Relaxed crystal structures

Ca(N3)2 (I422), relaxed in r2SCAN:
{"group": "I422", "cell": {"a": 5.704, "c": 5.665}, "sites": [["Ca", "2a", 0, 0, 0], ["N", "4d", 0, 0.5, 0.25], ["N", "8j", 0.1452, 0.6452, 0.25]]}

Ca(N3)2 (P-1), relaxed in r2SCAN:
{"group": "P-1", "cell": {"a": 5.278, "b": 3.842, "c": 6.936, "alpha": 84.59, "beta": 64.41, "gamma": 90.12}, "sites": [["Ca", "1a", 0, 0, 0], ["N", "1e", 0.5, 0.5, 0], ["N", "2i", 0.3319, 0.5142, -0.0678], ["N", "1b", 0, 0, 0.5], ["N", "2i", 1.014, 0.9508, 0.3324]]}
